Relaxed structures from a DFT study of Si on B's site at the coherent twin boundary on (111) in BN (F-43m)

They can include metastable forms and reference structures, such as a clean host or a free molecule. Learned potentials proposed many of the starting structures, and made any amorphous part.

A guest at one site (B191N192Si, charge +1), relaxed in r2SCAN:
384
Lattice="7.6573 -4.4209 0 0 8.8419 0 0 0 33.382" pbc="T T T"
N 3.829 -2.211 1.537
N 6.381 -2.211 1.537
N 0.001 0 1.535
N 2.552 0 1.536
N 5.104 0 1.535
N 1.276 2.21 1.536
N 3.829 2.21 1.536
N 6.382 2.21 1.537
N 0 4.421 1.537
N 2.552 4.42 1.535
N 5.105 4.421 1.537
N 1.276 6.631 1.537
B 5.105 -2.948 2.049
B 1.276 -0.738 2.047
B 3.829 -0.738 2.047
B 6.38 -0.736 2.047
B 0 1.473 2.047
B 2.552 1.473 2.046
B 5.105 1.473 2.047
B 1.276 3.684 2.047
B 3.829 3.684 2.047
B 6.383 3.685 2.047
B 0 5.894 2.049
B 2.552 5.893 2.047
N 5.105 -2.948 3.624
N 3.828 -0.738 3.621
N 6.378 -0.735 3.62
N -0.001 1.474 3.621
N 2.552 1.473 3.622
N 5.106 1.474 3.621
N 1.275 3.684 3.621
N 3.83 3.684 3.621
N 6.384 3.685 3.62
N 0 5.894 3.624
N 2.552 5.891 3.62
N 1.276 8.104 3.621
B 6.382 -3.684 4.134
B 5.104 -1.474 4.134
B 7.651 -1.47 4.126
B 1.275 0.735 4.127
B 3.83 0.735 4.127
B 6.381 0.737 4.134
B 2.552 2.949 4.127
B 5.111 2.95 4.126
B 1.276 5.157 4.134
B 3.829 5.157 4.134
B 0.001 7.368 4.134
B 2.552 7.361 4.126
N 6.382 -3.683 5.712
N 5.103 -1.474 5.712
N 7.647 -1.468 5.697
N 1.275 0.736 5.709
N 3.83 0.736 5.709
N 6.38 0.738 5.712
N 2.552 2.949 5.709
N 5.115 2.953 5.697
N 1.275 5.155 5.712
N 3.83 5.155 5.712
N 0.002 7.368 5.712
N 2.552 7.356 5.697
B 6.374 -2.21 6.225
B 2.552 -0.028 6.185
B 5.109 -0.002 6.226
B 7.653 0.005 6.225
B 1.252 2.224 6.185
B 3.852 2.224 6.185
B 6.388 2.211 6.225
B 2.552 4.425 6.226
B 5.109 4.426 6.225
B 7.654 4.418 6.226
B 1.274 6.625 6.225
B 3.831 6.625 6.225
N 6.364 -2.207 7.802
N 2.552 -0.11 7.763
N 0 0 7.804
N 5.105 0 7.804
N 7.646 0.012 7.802
N 6.398 2.214 7.802
N 1.182 2.265 7.763
N 3.923 2.265 7.763
N 2.552 4.421 7.804
N 5.116 4.433 7.802
N 1.271 6.615 7.802
N 3.834 6.615 7.802
B 5.105 -2.948 8.332
B 7.607 -2.945 8.332
B 3.852 -0.782 8.332
B 6.378 -0.736 8.334
Si 2.552 1.473 8.336
B 5.155 1.475 8.332
B 1.249 3.726 8.332
B 3.856 3.726 8.332
B 6.384 3.685 8.334
B 0 5.894 8.332
B 2.552 5.891 8.334
B 1.253 8.06 8.332
N 5.105 -2.948 9.91
N 7.654 -2.945 9.911
N 3.828 -0.742 9.911
N 6.379 -0.736 9.909
N 5.109 1.476 9.911
N 1.272 3.686 9.911
N 3.833 3.686 9.911
N 6.383 3.685 9.909
N 0 5.894 9.91
N 2.552 5.892 9.909
N 1.277 8.1 9.911
N 2.552 1.473 10.023
B 6.374 -2.207 10.445
B 5.108 -0.002 10.444
B 7.651 0.004 10.445
B 6.388 2.214 10.445
B 2.552 4.424 10.444
B 5.111 4.425 10.445
B 7.654 4.419 10.444
B 1.276 6.623 10.445
B 3.829 6.623 10.445
B 2.552 -0.034 10.481
B 1.247 2.227 10.481
B 3.858 2.227 10.481
N 6.379 -2.209 11.997
N 0.001 0 11.996
N 2.552 -0.011 12.012
N 5.104 0 11.996
N 7.655 0.001 11.997
N 1.267 2.216 12.012
N 3.838 2.216 12.012
N 6.383 2.212 11.997
N 2.552 4.42 11.996
N 5.107 4.422 11.997
N 1.277 6.629 11.997
N 3.828 6.629 11.997
B 6.381 -3.683 12.527
B 5.104 -1.475 12.527
B 7.65 -1.469 12.536
B 1.272 0.734 12.534
B 3.833 0.734 12.534
B 6.381 0.738 12.527
B 2.552 2.952 12.534
B 5.112 2.951 12.536
B 1.275 5.157 12.527
B 3.83 5.157 12.527
B 0.001 7.367 12.527
B 2.552 7.359 12.536
N 6.382 -3.684 14.079
N 5.104 -1.474 14.079
N 7.654 -1.472 14.083
N 1.275 0.736 14.081
N 3.829 0.736 14.081
N 6.381 0.737 14.079
N 2.552 2.948 14.081
N 5.108 2.949 14.083
N 1.276 5.157 14.079
N 3.829 5.157 14.079
N 0.001 7.368 14.079
N 2.552 7.365 14.083
B 5.105 -2.947 14.607
B 7.656 -2.947 14.609
B 3.829 -0.738 14.609
B 6.379 -0.736 14.609
B 2.552 1.474 14.609
B 5.106 1.474 14.609
B 1.275 3.685 14.609
B 3.83 3.685 14.609
B 6.383 3.685 14.609
B 0 5.894 14.607
B 2.552 5.892 14.609
B 1.276 8.103 14.609
N 5.105 -2.947 16.159
N 1.276 -0.737 16.16
N 3.829 -0.737 16.16
N 6.38 -0.736 16.16
N 0 1.474 16.16
N 2.552 1.474 16.16
N 5.105 1.474 16.16
N 1.276 3.684 16.16
N 3.829 3.684 16.16
N 6.382 3.685 16.16
N 0 5.894 16.159
N 2.552 5.893 16.16
B 3.829 -2.211 16.686
B 6.381 -2.21 16.686
B 0 0 16.687
B 2.552 0 16.686
B 5.105 0 16.687
B 1.276 2.21 16.686
B 3.829 2.21 16.686
B 6.382 2.211 16.686
B 0 4.421 16.686
B 2.552 4.421 16.687
B 5.105 4.421 16.686
B 1.276 6.631 16.686
N 3.829 -2.211 18.24
N 6.381 -2.211 18.24
N 0 0 18.24
N 2.552 0 18.24
N 5.105 0 18.24
N 1.276 2.21 18.24
N 3.829 2.21 18.24
N 6.381 2.21 18.24
N 0 4.421 18.24
N 2.552 4.421 18.24
N 5.105 4.421 18.24
N 1.276 6.631 18.24
B 6.381 -3.684 18.765
B 2.552 -1.474 18.765
B 5.105 -1.474 18.765
B 1.276 0.737 18.765
B 3.829 0.737 18.765
B 6.381 0.737 18.765
B 0 2.947 18.765
B 2.552 2.947 18.765
B 5.105 2.947 18.765
B 1.276 5.157 18.765
B 3.829 5.157 18.765
B 0 7.368 18.765
N 6.381 -3.684 20.321
N 2.552 -1.474 20.321
N 5.105 -1.474 20.321
N 1.276 0.737 20.321
N 3.829 0.737 20.321
N 6.381 0.737 20.321
N 0 2.947 20.321
N 2.552 2.947 20.321
N 5.105 2.947 20.321
N 1.276 5.157 20.321
N 3.829 5.157 20.321
N 0 7.368 20.321
B 5.105 -2.948 20.844
B 1.276 -0.737 20.844
B 3.829 -0.737 20.844
B 6.381 -0.737 20.844
B 0 1.473 20.844
B 2.552 1.473 20.844
B 5.105 1.473 20.844
B 1.276 3.684 20.844
B 3.829 3.684 20.844
B 6.381 3.684 20.844
B 0 5.894 20.844
B 2.552 5.894 20.844
N 5.105 -2.948 22.402
N 1.276 -0.737 22.402
N 3.829 -0.737 22.402
N 6.381 -0.737 22.402
N 0 1.473 22.402
N 2.552 1.473 22.402
N 5.105 1.473 22.402
N 1.276 3.684 22.402
N 3.829 3.684 22.402
N 6.381 3.684 22.402
N 0 5.894 22.402
N 2.552 5.894 22.402
B 3.829 -2.211 22.923
B 6.381 -2.211 22.923
B 0 0 22.923
B 2.552 0 22.923
B 5.105 0 22.923
B 1.276 2.21 22.923
B 3.829 2.21 22.923
B 6.381 2.21 22.923
B 0 4.421 22.923
B 2.552 4.421 22.923
B 5.105 4.421 22.923
B 1.276 6.631 22.923
N 3.829 -2.211 24.483
N 6.381 -2.211 24.483
N 0 0 24.483
N 2.552 0 24.483
N 5.105 0 24.483
N 1.276 2.21 24.483
N 3.829 2.21 24.483
N 6.381 2.21 24.483
N 0 4.421 24.483
N 2.552 4.421 24.483
N 5.105 4.421 24.483
N 1.276 6.631 24.483
B 6.381 -3.684 25.007
B 2.552 -1.474 25.007
B 5.105 -1.474 25.007
B 1.276 0.736 25.007
B 3.829 0.736 25.007
B 6.381 0.736 25.007
B 0 2.947 25.007
B 2.552 2.947 25.007
B 5.105 2.947 25.007
B 1.276 5.157 25.007
B 3.829 5.157 25.007
B 0 7.368 25.007
N 6.381 -3.684 26.582
N 2.552 -1.474 26.582
N 5.105 -1.474 26.582
N 1.276 0.736 26.582
N 3.829 0.736 26.582
N 6.381 0.736 26.582
N 0 2.947 26.582
N 2.552 2.947 26.582
N 5.105 2.947 26.582
N 1.276 5.157 26.582
N 3.829 5.157 26.582
N 0 7.368 26.582
B 3.829 -2.211 27.103
B 6.381 -2.211 27.103
B 0 0 27.103
B 2.552 0 27.103
B 5.105 0 27.103
B 1.276 2.21 27.103
B 3.829 2.21 27.103
B 6.381 2.21 27.103
B 0 4.421 27.103
B 2.552 4.421 27.103
B 5.105 4.421 27.103
B 1.276 6.631 27.103
N 3.829 -2.211 28.666
N 6.381 -2.211 28.666
N 0 0 28.666
N 2.552 0 28.666
N 5.105 0 28.666
N 1.276 2.21 28.666
N 3.829 2.21 28.666
N 6.381 2.21 28.666
N 0 4.421 28.666
N 2.552 4.421 28.666
N 5.105 4.421 28.666
N 1.276 6.631 28.666
B 5.105 -2.948 29.183
B 1.276 -0.737 29.183
B 3.829 -0.737 29.183
B 6.381 -0.737 29.183
B 0 1.473 29.183
B 2.552 1.473 29.183
B 5.105 1.473 29.183
B 1.276 3.684 29.183
B 3.829 3.684 29.183
B 6.381 3.684 29.183
B 0 5.894 29.183
B 2.552 5.894 29.183
N 5.105 -2.948 30.75
N 1.276 -0.737 30.75
N 3.829 -0.737 30.75
N 6.381 -0.737 30.75
N 0 1.473 30.75
N 2.552 1.473 30.75
N 5.105 1.473 30.75
N 1.276 3.684 30.75
N 3.829 3.684 30.75
N 6.381 3.684 30.75
N 0 5.894 30.75
N 2.552 5.894 30.75
B 6.381 -3.684 31.264
B 2.552 -1.474 31.264
B 5.105 -1.474 31.264
B 1.276 0.736 31.264
B 3.829 0.736 31.264
B 6.381 0.736 31.264
B 0 2.947 31.264
B 2.552 2.947 31.264
B 5.105 2.947 31.264
B 1.276 5.157 31.264
B 3.829 5.157 31.264
B 0 7.368 31.264
N 6.381 -3.684 32.834
N 2.552 -1.474 32.834
N 5.105 -1.474 32.834
N 1.276 0.737 32.833
N 3.829 0.737 32.833
N 6.381 0.737 32.834
N 0 2.947 32.834
N 2.552 2.947 32.833
N 5.105 2.947 32.834
N 1.276 5.157 32.834
N 3.829 5.157 32.834
N 0 7.368 32.834
B 3.829 -2.211 33.347
B 6.381 -2.211 33.346
B 0 0 33.346
B 2.552 0 33.346
B 5.105 0 33.346
B 1.276 2.21 33.346
B 3.829 2.21 33.346
B 6.381 2.21 33.346
B 0 4.421 33.347
B 2.552 4.42 33.346
B 5.105 4.421 33.347
B 1.276 6.631 33.347

A guest at one site (B191N192Si, charge +1), relaxed in r2SCAN:
384
Lattice="7.6573 -4.4209 0 0 8.8419 0 0 0 33.382" pbc="T T T"
N 3.829 -2.211 1.538
N 6.381 -2.211 1.538
N 0 0 1.538
N 2.552 0 1.538
N 5.105 0 1.537
N 1.276 2.21 1.538
N 3.829 2.21 1.538
N 6.381 2.21 1.538
N 0 4.421 1.538
N 2.552 4.421 1.537
N 5.105 4.421 1.538
N 1.276 6.631 1.538
B 3.829 -0.737 2.05
B 6.381 -0.737 2.05
B 5.105 1.474 2.05
B 1.276 3.684 2.05
B 3.829 3.684 2.05
B 2.552 5.894 2.05
B 5.105 -2.947 2.05
B 1.276 -0.737 2.05
B 0 1.474 2.05
B 2.552 1.474 2.05
B 6.381 3.684 2.05
B 0 5.895 2.05
N 5.105 -2.947 3.623
N 1.276 -0.737 3.623
N 3.829 -0.737 3.622
N 6.381 -0.737 3.622
N 0 1.474 3.623
N 2.552 1.474 3.623
N 5.105 1.474 3.622
N 1.276 3.684 3.622
N 3.829 3.684 3.622
N 6.381 3.684 3.623
N 0 5.895 3.623
N 2.552 5.894 3.622
B 6.381 -3.684 4.133
B 2.553 -1.474 4.133
B 5.104 -1.473 4.133
B 1.276 0.737 4.133
B 3.829 0.737 4.133
B 6.381 0.736 4.133
B 0 2.948 4.133
B 2.553 2.948 4.133
B 5.104 2.947 4.133
B 1.276 5.157 4.133
B 3.828 5.158 4.133
B 0 7.368 4.133
N 6.381 -3.684 5.71
N 2.553 -1.474 5.707
N 5.104 -1.473 5.707
N 1.276 0.737 5.71
N 3.83 0.737 5.707
N 6.381 0.735 5.707
N 0 2.948 5.707
N 2.554 2.948 5.707
N 5.104 2.947 5.707
N 1.276 5.156 5.707
N 3.827 5.158 5.707
N 0 7.368 5.71
B 3.829 -2.211 6.219
B 6.378 -2.207 6.214
B 0 0 6.215
B 2.557 0.001 6.214
B 5.105 0 6.219
B 1.279 2.214 6.214
B 3.828 2.21 6.219
B 6.379 2.206 6.214
B 0 4.421 6.219
B 2.552 4.421 6.219
B 5.1 4.422 6.214
B 1.278 6.627 6.214
N 3.831 -2.212 7.797
N 6.377 -2.204 7.788
N 0 0 7.809
N 2.56 0 7.788
N 5.105 0 7.794
N 1.28 2.217 7.788
N 3.827 2.209 7.797
N 6.377 2.204 7.788
N 0 4.423 7.797
N 2.552 4.421 7.794
N 5.097 4.421 7.788
N 1.28 6.625 7.788
B 5.103 -2.946 8.312
B 1.307 -0.755 8.278
B 3.837 -0.739 8.315
B 6.379 -0.729 8.315
B 0 1.509 8.278
B 2.554 1.475 8.312
B 5.099 1.467 8.315
B 1.279 3.692 8.315
B 3.82 3.682 8.315
B 6.35 3.666 8.278
B 0 5.893 8.312
B 2.558 5.888 8.315
N 5.105 -2.947 9.902
N 1.378 -0.795 9.864
N 3.847 -0.739 9.905
N 6.374 -0.72 9.905
N 2.552 1.474 9.902
N 5.094 1.459 9.905
N 0 1.591 9.864
N 6.28 3.625 9.864
N 1.283 3.701 9.905
N 3.81 3.682 9.905
N 0 5.895 9.902
N 2.564 5.88 9.905
B 3.83 -2.211 10.433
B 6.354 -2.166 10.433
Si 0 0 10.41
B 2.604 0.001 10.433
B 5.105 0 10.433
B 3.827 2.21 10.433
B 6.356 2.165 10.433
B 1.303 2.255 10.433
B 0 4.422 10.433
B 2.552 4.421 10.433
B 5.053 4.422 10.433
B 1.302 6.586 10.433
N 3.828 -2.21 11.994
N 6.379 -2.207 11.995
N 2.557 0 11.995
N 5.105 0 11.997
N 1.279 2.214 11.995
N 3.829 2.211 11.994
N 6.379 2.207 11.995
N 0 4.42 11.994
N 2.552 4.421 11.997
N 5.101 4.421 11.995
N 1.278 6.627 11.995
N 0 0 12.099
B 2.556 -1.476 12.527
B 5.099 -1.469 12.528
B 3.835 0.739 12.528
B 6.38 0.73 12.528
B 5.101 2.945 12.527
B 0 2.952 12.527
B 2.558 2.952 12.528
B 1.277 5.151 12.528
B 3.822 5.16 12.528
B 6.354 -3.668 12.56
B 1.303 0.753 12.56
B 0 7.337 12.56
N 6.372 -3.679 14.094
N 2.552 -1.474 14.079
N 5.103 -1.473 14.081
N 1.285 0.742 14.094
N 3.83 0.738 14.081
N 6.381 0.735 14.081
N 0 2.947 14.079
N 2.554 2.948 14.081
N 5.105 2.947 14.079
N 1.276 5.156 14.081
N 3.827 5.159 14.081
N 0 7.358 14.094
B 5.098 -2.943 14.618
B 1.28 -0.739 14.616
B 3.829 -0.736 14.61
B 6.38 -0.737 14.61
B 0 1.479 14.616
B 2.559 1.478 14.618
B 5.106 1.473 14.61
B 1.277 3.684 14.61
B 3.828 3.685 14.61
B 6.377 3.682 14.616
B 0 5.887 14.618
B 2.551 5.894 14.61
N 5.102 -2.946 16.166
N 1.277 -0.737 16.164
N 3.828 -0.736 16.162
N 6.381 -0.738 16.162
N 0 1.474 16.164
N 2.555 1.475 16.166
N 5.105 1.474 16.162
N 1.276 3.683 16.162
N 3.829 3.685 16.162
N 6.38 3.684 16.164
N 0 5.891 16.166
N 2.552 5.895 16.162
B 3.827 -2.21 16.692
B 6.38 -2.21 16.692
B 0 0 16.691
B 2.554 0 16.692
B 5.105 0 16.69
B 1.277 2.211 16.692
B 3.83 2.211 16.692
B 6.381 2.209 16.692
B 0 4.419 16.692
B 2.552 4.421 16.69
B 5.103 4.421 16.692
B 1.276 6.63 16.692
N 3.828 -2.21 18.244
N 6.381 -2.21 18.243
N 0 0 18.243
N 2.553 0 18.243
N 5.105 0 18.243
N 1.276 2.21 18.243
N 3.829 2.211 18.244
N 6.381 2.21 18.243
N 0 4.42 18.244
N 2.552 4.421 18.243
N 5.105 4.421 18.243
N 1.276 6.631 18.243
B 6.381 -3.684 18.77
B 2.552 -1.474 18.77
B 5.104 -1.474 18.77
B 1.276 0.737 18.77
B 3.829 0.737 18.77
B 6.381 0.736 18.77
B 0 2.947 18.77
B 2.553 2.947 18.77
B 5.105 2.947 18.77
B 1.276 5.157 18.77
B 3.828 5.158 18.77
B 0 7.368 18.77
N 6.381 -3.684 20.324
N 2.552 -1.474 20.324
N 5.105 -1.474 20.324
N 1.276 0.737 20.324
N 3.829 0.737 20.324
N 6.381 0.737 20.324
N 0 2.947 20.324
N 2.552 2.947 20.324
N 5.105 2.947 20.324
N 1.276 5.158 20.324
N 3.828 5.158 20.324
N 0 7.368 20.324
B 5.105 -2.947 20.849
B 1.276 -0.737 20.849
B 3.829 -0.737 20.849
B 6.381 -0.737 20.849
B 0 1.473 20.849
B 2.552 1.474 20.849
B 5.105 1.474 20.849
B 1.276 3.684 20.849
B 3.829 3.684 20.849
B 6.381 3.684 20.849
B 0 5.894 20.849
B 2.552 5.894 20.849
N 5.105 -2.947 22.405
N 1.276 -0.737 22.405
N 3.829 -0.737 22.405
N 6.381 -0.737 22.405
N 0 1.473 22.405
N 2.552 1.474 22.405
N 5.105 1.474 22.405
N 1.276 3.684 22.405
N 3.829 3.684 22.405
N 6.381 3.684 22.405
N 0 5.894 22.405
N 2.552 5.894 22.405
B 3.829 -2.211 22.928
B 6.381 -2.211 22.928
B 0 0 22.928
B 2.552 0 22.928
B 5.105 0 22.928
B 1.276 2.21 22.928
B 3.829 2.21 22.928
B 6.381 2.21 22.928
B 0 4.421 22.928
B 2.552 4.421 22.928
B 5.105 4.421 22.928
B 1.276 6.631 22.928
N 3.829 -2.211 24.486
N 6.381 -2.211 24.486
N 0 0 24.486
N 2.552 0 24.486
N 5.105 0 24.486
N 1.276 2.21 24.486
N 3.829 2.21 24.486
N 6.381 2.21 24.486
N 0 4.421 24.486
N 2.552 4.421 24.486
N 5.105 4.421 24.486
N 1.276 6.631 24.486
B 6.381 -3.684 25.012
B 2.552 -1.474 25.012
B 5.105 -1.474 25.012
B 1.276 0.737 25.012
B 3.829 0.737 25.012
B 6.381 0.737 25.012
B 0 2.947 25.012
B 2.552 2.947 25.012
B 5.105 2.947 25.012
B 1.276 5.158 25.012
B 3.829 5.158 25.012
B 0 7.368 25.012
N 6.381 -3.684 26.585
N 2.552 -1.474 26.585
N 5.105 -1.474 26.585
N 1.276 0.737 26.585
N 3.829 0.737 26.585
N 6.381 0.737 26.585
N 0 2.947 26.585
N 2.552 2.947 26.585
N 5.105 2.947 26.585
N 1.276 5.158 26.585
N 3.829 5.158 26.585
N 0 7.368 26.585
B 3.829 -2.211 27.107
B 6.381 -2.211 27.107
B 0 0 27.107
B 2.552 0 27.107
B 5.105 0 27.107
B 1.276 2.21 27.107
B 3.829 2.21 27.107
B 6.381 2.21 27.107
B 0 4.421 27.107
B 2.552 4.421 27.107
B 5.105 4.421 27.107
B 1.276 6.631 27.107
N 3.829 -2.211 28.669
N 6.381 -2.211 28.669
N 0 0 28.669
N 2.552 0 28.669
N 5.105 0 28.669
N 1.276 2.21 28.669
N 3.829 2.21 28.669
N 6.381 2.21 28.669
N 0 4.421 28.669
N 2.552 4.421 28.669
N 5.105 4.421 28.669
N 1.276 6.631 28.669
B 5.105 -2.947 29.187
B 1.276 -0.737 29.187
B 3.829 -0.737 29.187
B 6.381 -0.737 29.187
B 0 1.474 29.187
B 2.552 1.474 29.187
B 5.105 1.474 29.187
B 1.276 3.684 29.187
B 3.829 3.684 29.187
B 6.381 3.684 29.187
B 0 5.895 29.187
B 2.552 5.895 29.187
N 5.105 -2.947 30.752
N 1.276 -0.737 30.752
N 3.829 -0.737 30.752
N 6.381 -0.737 30.752
N 0 1.474 30.752
N 2.552 1.474 30.752
N 5.105 1.474 30.752
N 1.276 3.684 30.752
N 3.829 3.684 30.752
N 6.381 3.684 30.752
N 0 5.895 30.752
N 2.552 5.895 30.752
B 6.381 -3.684 31.268
B 2.552 -1.474 31.268
B 5.105 -1.474 31.268
B 1.276 0.737 31.268
B 3.829 0.737 31.268
B 6.381 0.737 31.268
B 0 2.947 31.268
B 2.552 2.947 31.268
B 5.105 2.947 31.268
B 1.276 5.158 31.268
B 3.829 5.158 31.268
B 0 7.368 31.268
N 6.381 -3.684 32.835
N 2.552 -1.474 32.835
N 5.105 -1.474 32.835
N 1.276 0.737 32.835
N 3.829 0.737 32.835
N 6.381 0.737 32.835
N 0 2.947 32.835
N 2.552 2.947 32.835
N 5.105 2.947 32.835
N 1.276 5.158 32.835
N 3.829 5.158 32.835
N 0 7.368 32.835
B 3.829 -2.211 33.35
B 6.381 -2.211 33.35
B 0 0 33.35
B 2.552 0 33.35
B 5.105 0 33.35
B 1.276 2.21 33.35
B 3.829 2.21 33.35
B 6.381 2.21 33.35
B 0 4.421 33.35
B 2.552 4.421 33.35
B 5.105 4.421 33.35
B 1.276 6.631 33.35
